Relaxed structures: Pnma GeS(100) on P42/mnm GeO2(100)

4 cells of GeS(100) on 5 of GeO2(100), with [001] along [010]; the film is strained by −0.2% and −0.2% in the plane and +0.2% along its normal. The learned potential PET-MAD placed the film on the substrate, for up to three pairs of terminations. DFT then relaxed up to 6 Å on each side of the interface, with the rest of the substrate held and the rest of the film rigid, and the same atoms of each slab alone.

The interface (80 Ge, 80 O and 40 S atoms), relaxed in r2SCAN+rVV10:
200
Lattice="0 4.3996 0 -14.3764 0 0 0 0 57.6" pbc="T T F"
O -11.502 1.603 6.764
O -8.627 1.603 6.764
O -5.751 1.603 6.764
O -2.876 1.603 6.764
O -0.001 1.603 6.764
Ge -12.94 2.125 7.736
Ge -10.064 2.125 7.736
Ge -7.189 2.125 7.736
Ge -4.314 2.125 7.736
Ge -1.438 2.125 7.736
O -11.501 3.203 8.507
O -8.626 3.203 8.507
O -5.75 3.203 8.507
O -2.875 3.203 8.507
O 0 3.203 8.507
O -12.939 0.923 9.121
O -10.064 0.923 9.121
O -7.188 0.923 9.121
O -4.313 0.923 9.121
O -1.438 0.923 9.121
Ge -11.501 0.002 9.935
Ge -8.626 0.002 9.935
Ge -5.75 0.002 9.935
Ge -2.875 0.002 9.935
Ge 0 0.002 9.935
O -12.938 3.545 10.779
O -10.063 3.545 10.779
O -7.188 3.545 10.779
O -4.312 3.545 10.779
O -1.437 3.545 10.779
O -11.501 1.345 11.286
O -8.626 1.345 11.286
O -5.751 1.345 11.286
O -2.875 1.345 11.286
O 0 1.345 11.286
Ge -12.939 2.2 12.137
Ge -10.063 2.2 12.137
Ge -7.188 2.2 12.137
Ge -4.313 2.2 12.137
Ge -1.438 2.2 12.137
O -11.501 3.055 12.993
O -8.626 3.055 12.993
O -5.75 3.055 12.993
O -2.875 3.055 12.993
O 0 3.055 12.993
O -12.939 0.856 13.482
O -10.063 0.856 13.482
O -7.188 0.856 13.482
O -4.313 0.856 13.482
O -1.438 0.856 13.482
Ge -11.501 0 14.337
Ge -8.626 0 14.337
Ge -5.75 0 14.337
Ge -2.875 0 14.337
Ge 0 0 14.337
O -12.939 3.544 15.193
O -10.063 3.544 15.193
O -7.188 3.544 15.193
O -4.313 3.544 15.193
O -1.438 3.544 15.193
O -11.501 1.344 15.681
O -8.626 1.344 15.681
O -5.75 1.344 15.681
O -2.875 1.344 15.681
O 0 1.344 15.681
Ge -12.939 2.2 16.537
Ge -10.063 2.2 16.537
Ge -7.188 2.2 16.537
Ge -4.313 2.2 16.537
Ge -1.438 2.2 16.537
O -11.501 3.055 17.393
O -8.626 3.055 17.393
O -5.75 3.055 17.393
O -2.875 3.055 17.393
O 0 3.055 17.393
O -12.939 0.856 17.881
O -10.063 0.856 17.881
O -7.188 0.856 17.881
O -4.313 0.856 17.881
O -1.438 0.856 17.881
Ge -11.501 0 18.737
Ge -8.626 0 18.737
Ge -5.75 0 18.737
Ge -2.875 0 18.737
Ge 0 0 18.737
O -12.941 3.543 19.586
O -10.063 3.544 19.584
O -7.187 3.539 19.58
O -4.311 3.54 19.584
O -1.438 3.544 19.586
O -11.501 1.334 20.097
O -8.631 1.336 20.097
O -5.749 1.34 20.095
O -2.871 1.342 20.1
O 0 1.342 20.097
Ge -12.937 2.203 20.933
Ge -10.067 2.205 20.93
Ge -7.189 2.201 20.927
Ge -4.311 2.203 20.934
Ge -1.435 2.208 20.938
O -11.504 3.126 21.746
O -8.626 3.126 21.732
O -5.751 3.117 21.745
O -14.37 3.13 21.75
O -2.876 3.125 21.755
O -12.938 1.006 22.367
O -10.066 1.006 22.362
O -7.193 1.005 22.362
O -4.317 1.006 22.37
O -1.443 1.005 22.366
Ge -11.499 4.327 23.124
Ge -8.63 4.321 23.117
Ge -5.759 4.324 23.121
Ge -2.879 4.332 23.134
Ge -0.002 4.335 23.131
O -12.936 3.785 24.091
O -10.062 3.763 24.079
O -7.197 3.763 24.076
O -4.324 3.788 24.094
O -1.439 3.799 24.113
Ge -12.146 2.559 26.769
Ge -8.56 2.571 26.782
Ge -4.972 2.557 26.772
Ge -1.37 2.553 26.773
S -13.947 4.14 27.096
S -6.76 4.149 27.133
S -3.17 4.139 27.092
S -10.359 4.151 27.134
S -4.965 1.95 29.122
S -1.374 1.942 29.129
S -12.156 1.952 29.118
S -8.556 1.96 29.124
Ge -13.953 0.356 29.433
Ge -3.169 0.352 29.432
Ge -10.356 0.368 29.458
Ge -6.761 0.364 29.458
Ge -12.153 3.694 32.048
Ge -8.559 3.694 32.048
Ge -4.965 3.694 32.048
Ge -1.371 3.694 32.048
S -13.951 2.095 32.338
S -10.357 2.095 32.338
S -6.762 2.095 32.338
S -3.168 2.095 32.338
S -12.154 4.294 34.416
S -8.559 4.294 34.416
S -4.965 4.294 34.416
S -1.371 4.294 34.416
Ge -13.951 1.494 34.706
Ge -10.357 1.494 34.706
Ge -6.762 1.494 34.706
Ge -3.168 1.494 34.706
Ge -12.153 2.63 37.318
Ge -8.559 2.63 37.318
Ge -4.965 2.63 37.318
Ge -1.371 2.63 37.318
S -13.95 4.229 37.608
S -10.356 4.229 37.608
S -6.762 4.229 37.608
S -3.168 4.229 37.608
S -12.153 2.03 39.686
S -8.559 2.03 39.686
S -4.965 2.03 39.686
S -1.371 2.03 39.686
Ge -13.95 0.43 39.976
Ge -10.357 0.43 39.976
Ge -6.762 0.43 39.976
Ge -3.168 0.43 39.976
Ge -12.153 3.694 42.588
Ge -8.559 3.694 42.588
Ge -4.965 3.694 42.588
Ge -1.371 3.694 42.588
S -13.951 2.095 42.878
S -10.357 2.095 42.878
S -6.762 2.095 42.878
S -3.168 2.095 42.878
S -12.154 4.294 44.956
S -8.559 4.294 44.956
S -4.965 4.294 44.956
S -1.371 4.294 44.956
Ge -13.951 1.494 45.246
Ge -10.357 1.494 45.246
Ge -6.762 1.494 45.246
Ge -3.168 1.494 45.246
Ge -12.15 2.521 47.979
Ge -8.556 2.521 47.979
Ge -4.962 2.521 47.979
Ge -1.368 2.521 47.979
S -13.948 4.12 48.282
S -10.354 4.12 48.282
S -6.759 4.12 48.282
S -3.165 4.12 48.282
S -12.152 1.907 50.312
S -8.558 1.907 50.312
S -4.964 1.907 50.312
S -1.37 1.907 50.312
Ge -13.952 0.306 50.626
Ge -10.358 0.306 50.626
Ge -6.764 0.306 50.626
Ge -3.17 0.306 50.626

The strained slab of Pnma GeS(100) alone (40 Ge and 40 S atoms), relaxed in r2SCAN+rVV10:
80
Lattice="0 4.3996 0 -14.3764 0 0 0 0 38.4" pbc="T T F"
Ge -12.149 2.768 7.267
Ge -8.556 2.768 7.267
Ge -4.961 2.769 7.266
Ge -1.367 2.768 7.266
S -13.946 4.366 7.554
S -10.352 4.365 7.553
S -6.759 4.366 7.554
S -3.164 4.365 7.552
S -12.15 2.178 9.604
S -8.556 2.179 9.606
S -4.962 2.177 9.604
S -1.367 2.18 9.604
Ge -13.948 0.58 9.899
Ge -10.353 0.58 9.897
Ge -6.76 0.579 9.899
Ge -3.164 0.58 9.897
Ge -12.151 3.939 12.599
Ge -8.557 3.939 12.599
Ge -4.963 3.939 12.599
Ge -1.369 3.939 12.599
S -13.948 2.34 12.889
S -10.354 2.34 12.889
S -6.76 2.34 12.889
S -3.166 2.34 12.889
S -12.151 0.14 14.967
S -8.557 0.14 14.967
S -4.963 0.14 14.967
S -1.369 0.14 14.967
Ge -13.948 1.739 15.257
Ge -10.354 1.739 15.257
Ge -6.76 1.739 15.257
Ge -3.166 1.739 15.257
Ge -12.151 2.875 17.869
Ge -8.557 2.875 17.869
Ge -4.963 2.875 17.869
Ge -1.369 2.875 17.869
S -13.948 0.075 18.159
S -10.354 0.075 18.159
S -6.76 0.075 18.159
S -3.166 0.075 18.159
S -12.151 2.275 20.237
S -8.557 2.275 20.237
S -4.963 2.275 20.237
S -1.369 2.275 20.237
Ge -13.948 0.675 20.527
Ge -10.354 0.675 20.527
Ge -6.76 0.675 20.527
Ge -3.166 0.675 20.527
Ge -12.151 3.939 23.139
Ge -8.557 3.939 23.139
Ge -4.963 3.939 23.139
Ge -1.369 3.939 23.139
S -13.948 2.34 23.429
S -10.354 2.34 23.429
S -6.76 2.34 23.429
S -3.166 2.34 23.429
S -12.151 0.14 25.508
S -8.557 0.14 25.508
S -4.963 0.14 25.508
S -1.369 0.14 25.508
Ge -13.948 1.739 25.798
Ge -10.354 1.739 25.798
Ge -6.76 1.739 25.798
Ge -3.166 1.739 25.798
Ge -12.148 2.766 28.53
Ge -8.554 2.766 28.53
Ge -4.96 2.766 28.53
Ge -1.366 2.766 28.53
S -13.945 4.365 28.834
S -10.351 4.365 28.834
S -6.757 4.365 28.834
S -3.163 4.365 28.834
S -12.15 2.152 30.863
S -8.555 2.152 30.863
S -4.961 2.152 30.863
S -1.367 2.152 30.863
Ge -13.95 0.551 31.177
Ge -10.355 0.551 31.177
Ge -6.761 0.551 31.177
Ge -3.167 0.551 31.177
